Relaxed structures: Sc(0001) on LaOCl(001) (matlockite structure)

The metal film is strained to fit the substrate, and the learned potential PET-MAD placed it. DFT then relaxed the substrate's upper half and the film's two nearest planes, with the rest of the film rigid.

The interface (20 Cl, 20 La, 20 O and 36 Sc atoms), relaxed in r2SCAN+rVV10:
96
Lattice="4.1015 4.1015 0 -8.203 12.3046 0 0 0 33.1376" pbc="T T F"
Cl -2.052 4.1 5.5
Cl 2.05 4.1 5.5
Cl -2.052 8.202 5.5
Cl -6.153 12.303 5.5
Cl -2.052 12.303 5.5
La -0.002 2.05 6.896
La -0.001 6.151 6.896
La -4.103 10.253 6.896
La -0.002 10.253 6.896
La -4.103 14.354 6.896
O 2.049 2.05 8.108
O -0.002 4.1 8.108
O 4.1 4.1 8.108
O -2.053 6.151 8.108
O 2.049 6.151 8.108
O -4.103 8.202 8.108
O -0.002 8.202 8.108
O -6.154 10.253 8.108
O -2.052 10.253 8.108
O -4.103 12.303 8.108
La -2.052 4.1 9.319
La 2.049 4.1 9.319
La -2.052 8.202 9.319
La -6.154 12.303 9.319
La -2.052 12.303 9.319
Cl 0 2.051 10.651
Cl -4.101 6.152 10.651
Cl 0 6.152 10.651
Cl -4.101 10.254 10.651
Cl -4.101 14.355 10.651
Cl -2.069 4.107 12.486
Cl 2.048 4.089 12.477
Cl -2.073 8.195 12.507
Cl -6.156 12.278 12.492
Cl -2.056 12.289 12.508
La -0.011 2.039 13.788
La -0.012 6.143 13.8
La -4.122 10.23 13.841
La -0.024 10.238 13.837
La -4.112 14.326 13.813
O 2.029 2.029 15.016
O -0.007 4.101 15.007
O 2.051 6.142 15.007
O -0.014 8.178 15.045
O -4.115 16.38 15.03
O -2.067 6.136 15.068
O -4.125 8.179 15.095
O -6.173 10.229 15.078
O -2.074 10.233 15.067
O -4.123 12.281 15.054
La -2.055 4.082 16.227
La 2.044 4.083 16.206
La -6.187 12.297 16.244
La -2.062 8.173 16.262
La -2.086 12.281 16.273
Cl -0.034 2.157 17.639
Cl 0.24 6.087 17.72
Cl -0.124 10.048 17.738
Cl -4.296 14.272 17.701
Cl -4.062 10.367 17.762
Sc 1.639 2.297 19.783
Sc 2.487 5.641 19.805
Sc 0.134 7.912 19.763
Sc -2.074 10.113 19.763
Sc -4.354 12.399 19.772
Sc -0.658 4.692 19.877
Sc -2.988 6.908 19.904
Sc -7.596 11.514 19.895
Sc -5.238 9.241 19.95
Sc 0.238 1.1 22.343
Sc -2.053 3.356 22.335
Sc 1.183 4.239 22.336
Sc -1.088 6.53 22.359
Sc -3.389 8.824 22.382
Sc -0.218 9.734 22.36
Sc -5.676 11.103 22.382
Sc -2.501 11.979 22.364
Sc -4.749 14.263 22.36
Sc 1.581 2.398 24.994
Sc -0.697 4.676 24.994
Sc 2.493 5.588 24.994
Sc -2.976 6.955 24.994
Sc 0.214 7.867 24.994
Sc -5.255 9.234 24.994
Sc -2.065 10.145 24.994
Sc -7.533 11.512 24.994
Sc -4.343 12.424 24.994
Sc 0.214 1.031 27.586
Sc -2.065 3.309 27.586
Sc 1.125 4.221 27.586
Sc -1.153 6.499 27.586
Sc -3.432 8.778 27.586
Sc -0.242 9.689 27.586
Sc -5.71 11.057 27.586
Sc -2.52 11.968 27.586
Sc -4.799 14.247 27.586

The substrate's slab alone (20 Cl, 20 La and 20 O atoms), relaxed in r2SCAN+rVV10:
60
Lattice="4.1015 4.1015 0 -8.203 12.3046 0 0 0 33.1376" pbc="T T F"
Cl -2.052 4.1 5.5
Cl 2.05 4.1 5.5
Cl -2.052 8.202 5.5
Cl -6.153 12.303 5.5
Cl -2.052 12.303 5.5
La -0.002 2.05 6.896
La -0.001 6.151 6.896
La -4.103 10.253 6.896
La -0.002 10.253 6.896
La -4.103 14.354 6.896
O 2.049 2.05 8.108
O -0.002 4.1 8.108
O 4.1 4.1 8.108
O -2.053 6.151 8.108
O 2.049 6.151 8.108
O -4.103 8.202 8.108
O -0.002 8.202 8.108
O -6.154 10.253 8.108
O -2.052 10.253 8.108
O -4.103 12.303 8.108
La -2.052 4.1 9.319
La 2.049 4.1 9.319
La -2.052 8.202 9.319
La -6.154 12.303 9.319
La -2.052 12.303 9.319
Cl 0 2.051 10.651
Cl -4.101 6.152 10.651
Cl 0 6.152 10.651
Cl -4.101 10.254 10.651
Cl -4.101 14.355 10.651
Cl -2.051 4.101 12.461
Cl 2.051 4.101 12.461
Cl -2.051 8.203 12.461
Cl -6.152 12.305 12.461
Cl -2.051 12.305 12.461
La -0.002 2.05 13.79
La -0.001 6.152 13.79
La -4.103 10.253 13.79
La -0.002 10.253 13.79
La -4.103 14.355 13.79
O 2.049 2.05 15.001
O -0.002 4.101 15
O 4.1 4.101 15
O -2.053 6.151 15.001
O 2.049 6.151 15.001
O -4.103 8.202 15
O -0.002 8.202 15
O -6.154 10.253 15.001
O -2.053 10.253 15.001
O -4.103 12.304 15
La -2.052 4.101 16.211
La 2.049 4.101 16.211
La -2.052 8.202 16.211
La -6.154 12.304 16.211
La -2.052 12.304 16.211
Cl -0.001 2.05 17.608
Cl -0.001 6.151 17.608
Cl -4.103 10.253 17.608
Cl -0.001 10.253 17.608
Cl -4.103 14.354 17.608

The strained film alone (36 Sc atoms), relaxed in r2SCAN+rVV10:
36
Lattice="4.1015 4.1015 0 -8.203 12.3046 0 0 0 33.1376" pbc="T T F"
Sc -0.905 2.317 19.874
Sc 2.285 3.229 19.874
Sc 0.006 5.508 19.874
Sc -2.272 7.786 19.874
Sc 0.918 8.698 19.874
Sc -4.551 10.065 19.874
Sc -1.361 10.976 19.874
Sc -6.83 12.343 19.874
Sc -3.64 13.255 19.874
Sc 0.964 1.914 22.429
Sc -1.315 4.193 22.429
Sc 1.875 5.104 22.429
Sc -3.593 6.471 22.429
Sc -0.403 7.383 22.429
Sc -2.682 9.661 22.429
Sc -4.96 11.94 22.429
Sc -1.77 12.851 22.429
Sc -4.049 15.13 22.429
Sc -0.883 2.342 25.046
Sc 2.307 3.254 25.046
Sc 0.028 5.532 25.046
Sc -2.251 7.811 25.046
Sc 0.939 8.722 25.046
Sc -4.529 10.09 25.046
Sc -1.339 11.001 25.046
Sc -6.808 12.368 25.046
Sc -3.618 13.28 25.046
Sc 0.939 1.887 27.639
Sc -1.339 4.165 27.639
Sc 1.851 5.077 27.639
Sc -3.618 6.444 27.639
Sc -0.428 7.355 27.639
Sc -2.706 9.634 27.639
Sc -4.985 11.912 27.639
Sc -1.795 12.824 27.639
Sc -4.074 15.102 27.639
